Relaxed point defects in Ga3LiBeMg2Te8 (P-4)

Each is one defect in a periodic cell, named by the atoms that it adds and removes. Nearby atoms may have rearranged, and its site needn't be the most stable one. Unless it was free, the lattice is the bulk crystal's, which may come from another functional.

One Te vacancy (Be4Ga12Li4Mg8Te31, charge +2), relaxed in r2SCAN:
59
Lattice="-12.4906 0 0 0 -12.4906 0 -6.2453 -6.2453 11.7847" pbc="T T T"
Te -4.747 -10.767 1.316
Te -7.759 -7.923 1.337
Te -1.527 -7.935 1.317
Te -4.692 -4.556 1.302
Te -10.962 -4.539 1.29
Te -7.714 -1.732 1.298
Te -1.554 -1.67 1.404
Mg -3.17 -12.404 2.909
Ga -6.221 -9.321 2.947
Mg -9.306 -6.166 2.852
Mg -3.171 -6.226 2.916
Ga -12.469 -3.178 2.933
Ga -6.187 -3.154 2.942
Mg -8.914 -12.857 3.303
Ga -12.809 -8.873 3.361
Te -10.934 -14.226 4.529
Te -4.615 -14.204 4.496
Te -7.821 -10.707 4.54
Te -4.624 -7.973 4.54
Te -10.774 -7.92 4.528
Te -14.093 -4.528 4.494
Te -7.842 -4.487 4.518
Te -14.092 -10.736 4.58
Li -12.47 -12.483 5.937
Li -6.215 -12.486 5.9
Li -6.257 -6.252 5.869
Li -12.493 -6.228 5.909
Be -15.594 -3.112 5.866
Be -9.385 -3.121 5.889
Be -15.643 -9.36 5.957
Be -9.357 -9.401 5.967
Te -14.216 -14.096 7.247
Te -7.987 -14.082 7.225
Te -10.807 -4.605 7.248
Te -4.522 -4.632 7.201
Te -10.776 -10.874 7.278
Te -4.511 -10.907 7.282
Te -14.221 -7.844 7.272
Te -7.98 -7.835 7.269
Mg -6.219 -15.593 8.79
Ga -15.61 -12.53 8.834
Ga -9.376 -12.494 8.812
Mg -6.259 -9.425 8.833
Ga -15.6 -6.181 8.772
Ga -9.454 -6.242 8.764
Mg -12.524 -15.604 8.899
Mg -12.497 -9.365 8.883
Te -7.941 -17.204 10.379
Te -10.78 -14.019 10.434
Te -14.162 -11.011 10.421
Te -7.946 -10.977 10.434
Te -16.986 -7.799 10.412
Te -10.805 -7.746 10.438
Te -14.244 -17.195 10.482
Te -17.063 -14.055 10.457
Ga -6.579 -6.66 11.327
Ga -6.225 -12.47 11.741
Ga -12.495 -18.706 11.756
Ga -12.468 -12.502 11.777

One Te vacancy (Be4Ga12Li4Mg8Te31, charge -2), relaxed in r2SCAN:
59
Lattice="-12.4906 0 0 0 -12.4906 0 -6.2453 -6.2453 11.7847" pbc="T T T"
Ga -6.303 -0.01 0.022
Ga -12.516 -6.303 0.077
Ga -11.895 -12.469 0.376
Te -4.755 -10.819 1.344
Te -7.812 -7.887 1.347
Te -1.451 -1.66 1.301
Te -10.998 -4.556 1.373
Te -4.774 -4.568 1.385
Te -7.881 -1.543 1.435
Te -1.296 -8.061 1.492
Mg -10.07 -12.04 2.545
Mg -3.036 -12.495 2.899
Ga -11.928 -9.769 2.935
Ga -6.313 -9.394 2.931
Mg -3.054 -6.361 2.865
Ga -6.308 -3.042 2.948
Mg -9.405 -6.222 2.983
Ga -12.565 -3.108 2.966
Te -8.071 -10.764 4.34
Te -10.915 -14.136 4.434
Te -4.626 -14.203 4.498
Te -14.099 -10.744 4.494
Te -4.685 -8.011 4.489
Te -14.132 -4.553 4.531
Te -7.877 -4.455 4.538
Te -10.851 -7.865 4.648
Li -6.364 -12.463 5.726
Be -3.149 -9.432 5.845
Be -9.406 -15.526 5.871
Li -12.537 -12.468 5.885
Be -9.338 -9.278 5.894
Li -12.462 -6.184 5.949
Li -6.258 -6.241 5.865
Be -3.151 -3.15 5.882
Te -4.591 -10.937 7.197
Te -14.231 -7.862 7.162
Te -14.223 -14.13 7.259
Te -7.977 -14.064 7.262
Te -10.756 -10.85 7.256
Te -7.915 -7.853 7.314
Te -10.712 -4.594 7.341
Te -4.552 -4.64 7.262
Ga -15.657 -12.51 8.777
Ga -9.383 -12.466 8.83
Mg -12.508 -9.326 8.815
Ga -15.648 -6.331 8.775
Mg -12.507 -15.622 8.911
Mg -6.298 -15.645 8.897
Mg -6.23 -9.419 8.888
Ga -9.236 -6.192 8.926
Te -16.938 -7.929 10.34
Te -14.238 -17.256 10.416
Te -17.079 -14.01 10.423
Te -14.188 -10.975 10.378
Te -10.839 -7.726 10.423
Te -10.812 -13.996 10.462
Te -7.93 -11.006 10.474
Te -7.676 -17.345 10.588
Ga -12.521 -12.469 11.771

One Te vacancy (Be4Ga12Li4Mg8Te31, charge +1, atomic moments summing to 0.5 μB), relaxed in r2SCAN:
59
Lattice="-12.4906 0 0 0 -12.4906 0 -6.2453 -6.2453 11.7847" pbc="T T T"
Te -7.757 -7.923 1.348
Te -1.535 -7.923 1.32
Te -4.697 -4.563 1.289
Te -10.99 -4.523 1.318
Te -7.696 -1.712 1.299
Te -4.721 -10.771 1.354
Te -1.619 -1.717 1.467
Mg -9.313 -6.152 2.839
Mg -3.145 -12.439 2.933
Mg -3.166 -6.208 2.924
Ga -12.538 -3.155 2.943
Ga -6.171 -3.139 2.936
Ga -6.215 -9.324 2.955
Mg -8.915 -12.855 3.307
Ga -12.807 -8.866 3.356
Te -10.938 -14.223 4.517
Te -4.627 -14.212 4.533
Te -4.62 -7.965 4.543
Te -10.757 -7.928 4.513
Te -14.095 -4.551 4.542
Te -7.836 -4.481 4.499
Te -14.085 -10.726 4.582
Te -7.819 -10.703 4.552
Be -9.387 -15.601 5.872
Li -12.457 -12.472 5.933
Li -6.214 -12.479 5.919
Li -12.475 -6.249 5.897
Li -6.247 -6.233 5.882
Be -15.602 -3.128 5.893
Be -15.631 -9.356 5.964
Be -9.343 -9.387 5.986
Te -14.22 -14.076 7.244
Te -7.978 -14.088 7.22
Te -10.825 -4.59 7.201
Te -4.505 -4.64 7.246
Te -10.77 -10.865 7.288
Te -4.527 -10.884 7.287
Te -14.192 -7.845 7.26
Te -7.981 -7.808 7.273
Mg -6.255 -15.641 8.823
Ga -15.62 -12.508 8.831
Ga -9.353 -12.491 8.808
Ga -15.588 -6.223 8.813
Ga -9.429 -6.146 8.768
Mg -12.498 -15.583 8.871
Mg -12.491 -9.35 8.899
Mg -6.185 -9.307 8.902
Te -7.934 -17.222 10.418
Te -17.078 -14.039 10.442
Te -10.762 -14.018 10.434
Te -14.162 -11.006 10.432
Te -7.922 -10.963 10.404
Te -10.795 -7.702 10.417
Te -14.192 -17.176 10.454
Te -16.886 -7.768 10.485
Ga -6.931 -7.121 10.913
Ga -6.228 -12.452 11.741
Ga -12.472 -18.68 11.757
Ga -12.468 -12.513 11.769

One Li vacancy (Be4Ga12Li3Mg8Te32, charge -1), relaxed in r2SCAN:
59
Lattice="-12.4906 0 0 0 -12.4906 0 -6.2453 -6.2453 11.7847" pbc="T T T"
Ga -12.493 -12.493 0.023
Te -4.74 -4.566 1.35
Te -10.984 -10.812 1.376
Te -4.719 -10.829 1.372
Te -7.756 -7.923 1.356
Te -1.511 -7.922 1.369
Te -10.98 -4.558 1.358
Te -7.776 -1.652 1.376
Te -1.518 -1.679 1.375
Mg -9.37 -6.243 2.923
Mg -3.122 -6.241 2.927
Mg -9.428 -12.52 2.996
Mg -3.06 -12.457 2.991
Ga -12.528 -9.397 3.011
Ga -6.244 -9.377 2.966
Ga -12.454 -3.09 3.005
Ga -6.247 -3.11 2.962
Te -4.625 -14.226 4.521
Te -7.856 -10.76 4.526
Te -10.872 -7.977 4.519
Te -4.621 -7.994 4.521
Te -14.099 -4.515 4.52
Te -7.859 -4.504 4.52
Te -10.961 -14.179 4.624
Te -14.011 -10.812 4.627
Be -15.577 -15.592 5.918
Be -9.39 -15.59 5.868
Li -6.242 -12.499 5.887
Be -15.59 -9.408 5.874
Be -9.392 -9.393 5.921
Li -12.49 -6.255 5.886
Li -6.239 -6.249 5.885
Te -14.17 -14.006 7.153
Te -10.821 -10.958 7.155
Te -7.978 -14.095 7.257
Te -4.527 -10.881 7.265
Te -14.223 -7.856 7.255
Te -7.985 -7.851 7.259
Te -10.773 -4.63 7.252
Te -4.511 -4.625 7.258
Mg -12.524 -15.548 8.789
Ga -15.591 -12.531 8.771
Ga -9.407 -12.449 8.766
Mg -12.459 -9.42 8.793
Ga -15.608 -6.241 8.811
Ga -9.388 -6.241 8.811
Mg -6.25 -15.607 8.854
Mg -6.245 -9.363 8.858
Te -14.152 -17.206 10.403
Te -7.92 -17.235 10.422
Te -17.052 -14.009 10.424
Te -10.81 -13.997 10.407
Te -14.166 -10.987 10.401
Te -7.928 -10.982 10.41
Te -10.821 -7.775 10.415
Te -17.054 -7.748 10.433
Ga -12.493 -12.494 11.765
Ga -6.245 -12.491 11.781
Ga -12.491 -6.244 11.779

One Mg vacancy (Be4Ga12Li4Mg7Te32, charge -2), relaxed in r2SCAN:
59
Lattice="-12.4906 0 0 0 -12.4906 0 -6.2453 -6.2453 11.7847" pbc="T T T"
Te -10.968 -4.557 1.343
Te -4.757 -4.594 1.335
Te -1.532 -1.691 1.342
Te -7.741 -1.647 1.339
Te -10.994 -10.829 1.374
Te -4.735 -10.799 1.352
Te -7.759 -7.924 1.354
Te -1.511 -7.907 1.372
Mg -9.349 -12.494 2.937
Mg -3.119 -12.475 2.911
Mg -9.372 -6.258 2.916
Mg -3.147 -6.242 2.935
Ga -6.246 -3.121 2.929
Ga -12.497 -9.366 2.993
Ga -6.247 -9.363 2.974
Ga -12.494 -3.123 2.966
Te -10.891 -14.209 4.538
Te -4.622 -14.234 4.504
Te -14.107 -10.764 4.542
Te -7.858 -10.76 4.543
Te -10.871 -7.981 4.539
Te -4.628 -7.985 4.548
Te -14.087 -4.541 4.538
Te -7.858 -4.509 4.506
Li -6.243 -12.511 5.884
Li -6.243 -6.238 5.892
Be -15.603 -3.132 5.894
Be -9.371 -3.127 5.895
Li -12.435 -12.42 5.985
Be -9.386 -9.41 5.956
Be -15.594 -9.341 5.961
Li -12.537 -6.332 5.99
Te -14.23 -14.09 7.248
Te -7.982 -14.098 7.252
Te -4.535 -10.911 7.265
Te -7.968 -7.825 7.263
Te -10.76 -4.642 7.255
Te -4.516 -4.631 7.258
Te -10.828 -10.744 7.368
Te -14.166 -7.988 7.374
Ga -9.443 -12.43 8.729
Ga -15.548 -6.298 8.736
Mg -12.491 -15.608 8.846
Mg -6.246 -15.608 8.849
Ga -15.576 -12.456 8.874
Mg -6.244 -9.364 8.85
Ga -9.42 -6.283 8.873
Te -14.067 -10.92 10.278
Te -10.912 -7.811 10.302
Te -14.171 -17.231 10.404
Te -7.921 -17.216 10.419
Te -17.057 -14.02 10.435
Te -10.806 -13.989 10.407
Te -7.921 -10.996 10.403
Te -17.054 -7.74 10.413
Ga -12.567 -12.463 11.69
Ga -12.42 -6.267 11.698
Ga -6.244 -12.487 11.764
Ga -6.253 -6.254 11.764

One Mg vacancy (Be4Ga12Li4Mg7Te32, charge -1, atomic moments summing to 0.6 μB), relaxed in r2SCAN:
59
Lattice="-12.4906 0 0 0 -12.4906 0 -6.2453 -6.2453 11.7847" pbc="T T T"
Te -4.763 -10.842 1.342
Te -7.767 -7.912 1.344
Te -10.945 -4.553 1.339
Te -4.753 -4.578 1.33
Te -7.765 -1.678 1.321
Te -10.992 -10.815 1.368
Te -1.504 -7.911 1.374
Te -1.527 -1.676 1.354
Mg -9.351 -12.488 2.917
Mg -3.126 -12.475 2.927
Mg -9.371 -6.254 2.938
Mg -3.14 -6.235 2.926
Ga -6.251 -3.117 2.93
Ga -12.495 -9.368 2.998
Ga -6.259 -9.365 2.968
Ga -12.482 -3.109 2.967
Te -10.882 -14.191 4.541
Te -4.63 -14.237 4.506
Te -14.105 -10.764 4.547
Te -4.617 -7.995 4.529
Te -14.071 -4.537 4.533
Te -7.857 -4.499 4.513
Te -7.882 -10.755 4.55
Te -10.883 -7.976 4.553
Be -9.371 -15.609 5.899
Li -6.25 -12.51 5.872
Li -6.236 -6.242 5.866
Be -3.117 -3.135 5.884
Li -12.47 -12.425 5.984
Be -15.599 -9.357 5.963
Be -9.395 -9.372 5.978
Li -12.539 -6.331 6.002
Te -14.231 -14.095 7.247
Te -10.762 -4.638 7.25
Te -4.522 -4.638 7.24
Te -7.977 -14.09 7.257
Te -4.552 -10.909 7.26
Te -7.958 -7.817 7.261
Te -10.822 -10.778 7.399
Te -14.18 -7.991 7.396
Ga -15.576 -6.29 8.743
Mg -12.492 -15.613 8.846
Ga -15.605 -12.469 8.845
Ga -9.407 -12.459 8.785
Mg -6.235 -15.611 8.854
Mg -6.248 -9.36 8.859
Ga -9.396 -6.254 8.855
Te -13.993 -10.922 10.192
Te -10.896 -7.826 10.27
Te -14.181 -17.233 10.398
Te -7.93 -17.204 10.434
Te -17.04 -14.009 10.448
Te -10.799 -14.014 10.423
Te -7.919 -10.987 10.427
Te -17.059 -7.741 10.42
Ga -12.532 -12.473 11.702
Ga -12.466 -6.292 11.679
Ga -18.728 -12.484 11.781
Ga -6.252 -6.244 11.772

One Be vacancy (Be3Ga12Li4Mg8Te32, charge -2), relaxed in r2SCAN:
59
Lattice="-12.4906 0 0 0 -12.4906 0 -6.2453 -6.2453 11.7847" pbc="T T T"
Ga -12.46 -12.456 0.023
Ga -6.269 -6.28 0.019
Te -4.686 -10.837 1.302
Te -1.562 -7.898 1.314
Te -10.984 -10.8 1.405
Te -7.748 -7.93 1.403
Te -10.979 -4.579 1.356
Te -4.744 -4.571 1.354
Te -7.77 -1.67 1.361
Te -1.5 -1.669 1.357
Mg -3.118 -12.488 2.931
Mg -3.122 -6.24 2.936
Mg -9.279 -12.417 2.988
Ga -6.224 -9.475 2.971
Ga -12.502 -9.255 2.979
Mg -9.452 -6.319 2.985
Ga -12.466 -3.108 2.967
Ga -6.27 -3.137 2.967
Te -10.861 -14.207 4.521
Te -4.638 -14.236 4.522
Te -14.106 -10.75 4.506
Te -7.809 -10.712 4.535
Te -10.905 -8.028 4.542
Te -4.623 -7.988 4.506
Te -14.086 -4.504 4.53
Te -7.87 -4.537 4.522
Li -6.274 -12.477 5.842
Li -12.447 -6.27 5.847
Be -9.364 -15.617 5.904
Li -12.477 -12.465 5.929
Be -3.12 -9.37 5.889
Li -6.259 -6.284 5.936
Be -15.611 -3.127 5.895
Te -10.732 -10.919 7.24
Te -14.233 -14.088 7.259
Te -7.982 -14.098 7.271
Te -4.546 -10.861 7.262
Te -14.199 -7.864 7.262
Te -8.022 -7.803 7.252
Te -10.761 -4.623 7.28
Te -4.514 -4.642 7.259
Ga -15.635 -12.463 8.811
Ga -9.484 -12.502 8.799
Mg -12.417 -9.448 8.802
Mg -6.319 -9.275 8.8
Ga -15.604 -6.266 8.811
Ga -9.266 -6.218 8.812
Mg -12.491 -15.609 8.856
Mg -6.245 -15.602 8.851
Te -14.162 -17.24 10.425
Te -17.059 -13.989 10.433
Te -14.156 -10.981 10.421
Te -7.933 -10.989 10.371
Te -17.065 -7.759 10.43
Te -10.796 -7.746 10.389
Te -7.897 -17.172 10.476
Te -10.822 -14.051 10.48
Ga -6.282 -12.464 11.763
Ga -12.464 -6.279 11.768

One Be vacancy (Be3Ga12Li4Mg8Te32, charge -1, atomic moments summing to 0.6 μB), relaxed in r2SCAN:
59
Lattice="-12.4906 0 0 0 -12.4906 0 -6.2453 -6.2453 11.7847" pbc="T T T"
Ga -6.26 -6.259 -0.001
Te -1.547 -7.902 1.337
Te -10.987 -10.804 1.355
Te -4.726 -10.829 1.351
Te -7.767 -7.911 1.362
Te -10.98 -4.568 1.355
Te -4.745 -4.562 1.352
Te -7.768 -1.67 1.375
Te -1.505 -1.67 1.355
Mg -3.111 -12.495 2.941
Mg -3.127 -6.228 2.936
Mg -9.334 -12.436 2.951
Ga -6.254 -9.388 2.958
Ga -12.492 -9.304 2.956
Mg -9.435 -6.284 2.957
Ga -12.473 -3.102 2.968
Ga -6.266 -3.141 2.978
Te -10.865 -14.206 4.53
Te -4.64 -14.235 4.528
Te -14.096 -10.749 4.516
Te -7.865 -10.693 4.5
Te -10.824 -8.094 4.498
Te -4.635 -7.975 4.517
Te -14.079 -4.508 4.531
Te -7.87 -4.541 4.533
Li -12.417 -6.292 5.821
Be -9.365 -15.619 5.905
Li -12.461 -12.456 5.924
Li -6.281 -12.47 5.857
Be -15.608 -9.367 5.887
Li -6.282 -6.299 5.94
Be -15.611 -3.129 5.897
Te -14.188 -7.859 7.244
Te -14.229 -14.085 7.256
Te -7.976 -14.1 7.267
Te -10.675 -10.904 7.281
Te -4.547 -10.857 7.252
Te -8.069 -7.854 7.294
Te -4.521 -4.65 7.257
Te -10.764 -4.638 7.268
Mg -12.5 -15.62 8.849
Ga -15.636 -12.464 8.803
Ga -9.425 -12.518 8.835
Mg -12.415 -9.406 8.813
Mg -6.306 -9.307 8.83
Ga -15.598 -6.263 8.802
Ga -9.302 -6.212 8.835
Mg -6.237 -15.603 8.855
Te -14.171 -17.235 10.425
Te -17.05 -13.989 10.433
Te -14.149 -10.969 10.397
Te -7.927 -10.991 10.413
Te -17.053 -7.765 10.419
Te -10.8 -7.737 10.422
Te -7.905 -17.174 10.474
Te -10.823 -14.053 10.473
Ga -18.715 -18.722 11.783
Ga -6.264 -12.476 11.775
Ga -12.485 -6.266 11.781

One Ga vacancy (Be4Ga11Li4Mg8Te32, charge -3), relaxed in r2SCAN:
59
Lattice="-12.4906 0 0 0 -12.4906 0 -6.2453 -6.2453 11.7847" pbc="T T T"
Ga -6.244 -12.477 0.007
Ga -6.245 -6.266 0.01
Ga -12.35 -12.5 0.101
Ga -0.15 -6.269 0.109
Te -4.714 -10.825 1.358
Te -7.784 -7.904 1.362
Te -10.99 -4.558 1.361
Te -4.729 -4.587 1.375
Te -7.76 -1.657 1.376
Te -1.521 -1.69 1.37
Te -11.109 -10.803 1.476
Te -1.394 -7.956 1.5
Mg -9.444 -12.408 2.851
Mg -3.051 -6.336 2.863
Mg -3.017 -12.42 3.023
Ga -6.248 -9.366 2.953
Mg -9.463 -6.298 3.022
Ga -12.497 -3.125 2.973
Ga -6.242 -3.12 2.962
Te -14.139 -10.609 4.447
Te -10.84 -8.109 4.439
Te -10.887 -14.203 4.534
Te -4.607 -14.239 4.51
Te -7.82 -10.784 4.514
Te -4.681 -7.959 4.529
Te -14.098 -4.541 4.54
Te -7.871 -4.493 4.517
Li -12.603 -12.37 5.75
Be -3.17 -9.467 5.848
Be -9.328 -9.27 5.835
Li -12.381 -6.378 5.76
Be -9.384 -15.601 5.896
Li -6.243 -12.531 5.871
Li -6.251 -6.214 5.884
Be -15.597 -3.141 5.898
Te -14.218 -14.076 7.244
Te -10.751 -10.865 7.192
Te -14.252 -7.859 7.206
Te -10.776 -4.651 7.241
Te -7.977 -14.106 7.283
Te -4.582 -10.906 7.281
Te -7.925 -7.832 7.278
Te -4.528 -4.619 7.288
Mg -12.489 -15.606 8.834
Ga -15.666 -12.512 8.822
Ga -9.395 -12.443 8.798
Mg -12.496 -9.365 8.773
Ga -15.601 -6.276 8.808
Ga -9.335 -6.226 8.815
Mg -6.249 -15.607 8.934
Mg -6.248 -9.365 8.882
Te -14.168 -17.217 10.413
Te -10.803 -14.005 10.416
Te -14.142 -10.996 10.387
Te -7.954 -10.943 10.408
Te -17.013 -7.808 10.416
Te -10.839 -7.753 10.393
Te -7.88 -17.284 10.464
Te -17.09 -13.965 10.483

One Ga vacancy (Be4Ga11Li4Mg8Te32, charge -2, atomic moments summing to 0.6 μB), relaxed in r2SCAN:
59
Lattice="-12.4906 0 0 0 -12.4906 0 -6.2453 -6.2453 11.7847" pbc="T T T"
Ga -6.246 -12.481 0.013
Ga -12.413 -12.486 0.11
Ga -0.11 -6.241 0.1
Te -4.714 -10.824 1.356
Te -7.773 -7.912 1.355
Te -4.74 -4.578 1.36
Te -10.973 -4.533 1.355
Te -7.758 -1.676 1.37
Te -1.531 -1.682 1.38
Te -11.039 -10.797 1.472
Te -1.326 -7.932 1.562
Mg -9.4 -12.464 2.899
Mg -3.084 -6.312 2.856
Mg -3.055 -12.434 3.026
Ga -6.243 -9.369 2.951
Mg -9.43 -6.277 2.983
Ga -12.496 -3.126 2.977
Ga -6.245 -3.127 2.971
Te -14.115 -10.63 4.417
Te -10.847 -8.103 4.398
Te -10.9 -14.208 4.548
Te -4.62 -14.243 4.523
Te -7.808 -10.792 4.52
Te -4.675 -7.956 4.52
Te -14.103 -4.543 4.528
Te -7.874 -4.502 4.525
Li -12.598 -12.382 5.77
Be -3.147 -9.437 5.823
Be -9.342 -9.314 5.812
Li -12.419 -6.377 5.754
Be -9.393 -15.611 5.903
Li -6.234 -12.528 5.898
Li -6.253 -6.221 5.889
Be -15.598 -3.144 5.898
Te -14.221 -14.084 7.249
Te -10.762 -10.871 7.194
Te -14.245 -7.862 7.211
Te -10.789 -4.672 7.241
Te -7.988 -14.109 7.278
Te -4.554 -10.881 7.27
Te -7.954 -7.837 7.258
Te -4.528 -4.625 7.282
Mg -12.495 -15.609 8.847
Ga -15.656 -12.501 8.815
Ga -9.395 -12.45 8.796
Mg -12.493 -9.367 8.788
Ga -15.612 -6.273 8.806
Ga -9.344 -6.234 8.821
Mg -6.248 -15.602 8.908
Mg -6.259 -9.36 8.873
Te -14.183 -17.227 10.428
Te -10.791 -14.009 10.427
Te -14.149 -10.991 10.393
Te -7.953 -10.954 10.411
Te -17.044 -7.774 10.432
Te -10.834 -7.753 10.408
Te -7.89 -17.253 10.462
Te -17.098 -13.959 10.465
Ga -12.49 -12.509 11.781

One interstitial Te atom (Be4Ga12Li4Mg8Te33, charge -2), loosely relaxed in r2SCAN:
61
Lattice="-12.4906 0 0 0 -12.4906 0 -6.2453 -6.2453 11.7847" pbc="T T T"
Ga -6.31 -6.253 0.022
Ga -12.436 -6.213 0.01
Ga -12.382 -0.047 0.043
Te -3.894 -10.266 0.77
Te -1.456 -7.89 1.321
Te -8.07 -2.206 1.294
Te -10.909 -10.873 1.444
Te -7.661 -8.006 1.414
Te -10.911 -4.569 1.369
Te -4.76 -4.644 1.4
Te -1.488 -1.65 1.39
Te -6.609 -11.963 2.383
Ga -5.759 -9.498 2.584
Mg -3.404 -12.377 2.7
Mg -3.138 -6.332 2.934
Ga -12.516 -9.41 2.971
Mg -9.318 -6.333 2.974
Ga -6.398 -3.241 2.957
Ga -12.457 -3.138 2.972
Mg -9.276 -12.561 3.065
Te -4.65 -14.325 4.475
Te -14.175 -10.833 4.459
Te -4.63 -8.067 4.533
Te -11.024 -7.911 4.544
Te -14.084 -4.575 4.471
Te -10.897 -14.274 4.601
Te -7.869 -4.645 4.67
Te -8.293 -10.689 4.929
Li -6.376 -12.444 5.74
Be -3.116 -3.19 5.8
Li -12.486 -12.447 5.876
Be -15.596 -9.424 5.898
Li -6.265 -6.39 5.949
Be -9.386 -3.186 5.947
Li -12.536 -6.212 5.966
Be -9.709 -9.302 6.128
Te -14.259 -14.098 7.136
Te -8.019 -14.077 7.248
Te -4.562 -10.926 7.22
Te -4.479 -4.684 7.18
Te -14.2 -7.901 7.302
Te -8.096 -7.863 7.329
Te -10.779 -4.649 7.359
Te -11.076 -10.771 7.504
Mg -6.145 -15.536 8.706
Mg -12.55 -15.534 8.792
Ga -15.629 -12.536 8.762
Ga -9.416 -12.384 8.755
Mg -6.266 -9.375 8.818
Ga -15.571 -6.233 8.805
Ga -9.329 -6.228 8.91
Mg -12.643 -9.249 9.211
Te -7.607 -17.273 10.262
Te -10.888 -13.882 10.315
Te -14.166 -17.138 10.397
Te -17.043 -14.03 10.414
Te -7.913 -10.967 10.42
Te -17.006 -7.798 10.389
Te -14.332 -11.043 10.498
Te -10.811 -7.637 10.599
Ga -12.073 -18.126 11.711

One interstitial Te atom (Be4Ga12Li4Mg8Te33, charge -1, atomic moments summing to 0.6 μB), loosely relaxed in r2SCAN:
61
Lattice="-12.4906 0 0 0 -12.4906 0 -6.2453 -6.2453 11.7847" pbc="T T T"
Ga -6.284 -6.273 0.03
Ga -12.445 -6.195 0.022
Ga -12.431 -0.02 0.04
Te -4.03 -10.272 0.968
Te -1.465 -7.879 1.336
Te -10.933 -10.854 1.426
Te -7.739 -7.989 1.372
Te -4.78 -4.611 1.404
Te -10.918 -4.544 1.393
Te -1.5 -1.668 1.379
Te -8.144 -2.223 1.457
Te -6.537 -12.273 2.056
Mg -3.374 -12.45 2.737
Ga -6.185 -9.599 2.889
Mg -3.155 -6.309 2.939
Mg -9.33 -12.556 3.049
Ga -12.527 -9.407 2.979
Mg -9.343 -6.321 2.958
Ga -12.47 -3.108 3
Ga -6.396 -3.326 3.073
Te -4.671 -14.332 4.517
Te -14.181 -10.826 4.468
Te -4.65 -8.051 4.52
Te -10.984 -7.942 4.542
Te -14.096 -4.554 4.496
Te -10.919 -14.245 4.645
Te -7.902 -4.692 4.728
Te -8.087 -10.663 4.759
Li -6.311 -12.471 5.805
Li -12.521 -12.434 5.891
Be -3.13 -9.398 5.88
Li -12.518 -6.218 5.938
Be -3.123 -3.176 5.854
Be -9.546 -9.3 6.03
Li -6.193 -6.363 5.964
Be -9.394 -3.171 5.963
Te -14.278 -14.055 7.159
Te -4.561 -10.89 7.244
Te -4.491 -4.655 7.233
Te -7.999 -14.072 7.254
Te -14.207 -7.884 7.264
Te -7.997 -7.86 7.306
Te -10.785 -4.645 7.343
Te -10.921 -10.806 7.378
Mg -12.534 -15.486 8.764
Mg -6.176 -15.543 8.776
Ga -15.645 -12.497 8.782
Ga -9.38 -12.409 8.787
Ga -15.567 -6.239 8.794
Ga -9.305 -6.235 8.837
Mg -6.238 -9.363 8.876
Mg -12.56 -9.291 9.025
Te -7.736 -17.239 10.327
Te -14.172 -17.089 10.341
Te -10.844 -13.92 10.347
Te -17.046 -13.995 10.432
Te -14.227 -11.019 10.446
Te -7.922 -10.95 10.447
Te -17.005 -7.756 10.423
Te -10.793 -7.656 10.491
Ga -12.004 -18.059 11.456

One interstitial Li atom (Be4Ga12Li5Mg8Te32, charge +1), relaxed in r2SCAN:
61
Lattice="-12.4906 0 0 0 -12.4906 0 -6.2453 -6.2453 11.7847" pbc="T T T"
Li -9.357 -9.401 0.038
Ga -6.198 -6.229 0.003
Ga -12.524 -6.212 0.067
Ga -6.192 -0.058 0.068
Te -4.719 -10.809 1.377
Te -1.513 -7.939 1.38
Te -10.97 -4.556 1.38
Te -4.703 -4.561 1.375
Te -7.751 -1.701 1.386
Te -1.537 -1.721 1.377
Te -11.048 -10.946 1.51
Te -7.682 -7.827 1.513
Mg -3.104 -12.499 2.949
Mg -9.312 -12.559 3.029
Ga -6.204 -9.422 3.048
Ga -12.515 -9.334 3.039
Mg -3.116 -6.253 2.959
Mg -9.402 -6.193 3.022
Ga -12.495 -3.128 3
Ga -6.222 -3.137 2.996
Te -4.615 -14.232 4.548
Te -10.884 -14.257 4.577
Te -14.095 -10.771 4.562
Te -7.836 -10.781 4.587
Te -10.865 -7.994 4.575
Te -4.612 -7.995 4.567
Te -14.085 -4.536 4.56
Te -7.825 -4.508 4.575
Be -9.355 -15.629 5.93
Li -12.472 -12.496 5.914
Li -6.214 -12.526 5.934
Be -15.601 -9.389 5.931
Li -12.485 -6.268 5.929
Li -6.239 -6.273 5.916
Be -15.598 -3.139 5.91
Be -9.353 -9.387 5.954
Te -14.207 -14.103 7.272
Te -7.986 -14.089 7.277
Te -10.771 -10.889 7.3
Te -4.517 -10.889 7.286
Te -14.213 -7.877 7.285
Te -7.96 -7.861 7.296
Te -10.742 -4.664 7.271
Te -4.517 -4.645 7.274
Mg -6.299 -15.663 8.833
Mg -12.42 -15.578 8.828
Ga -15.571 -12.472 8.807
Ga -15.652 -6.291 8.802
Ga -9.365 -12.489 8.85
Mg -12.486 -9.374 8.91
Mg -6.235 -9.382 8.898
Ga -9.37 -6.266 8.851
Te -14.041 -17.318 10.334
Te -17.16 -13.943 10.353
Te -7.932 -17.237 10.467
Te -10.78 -14.023 10.477
Te -14.174 -10.994 10.476
Te -7.938 -10.967 10.466
Te -17.028 -7.781 10.481
Te -10.771 -7.8 10.481
Ga -6.283 -6.309 11.782
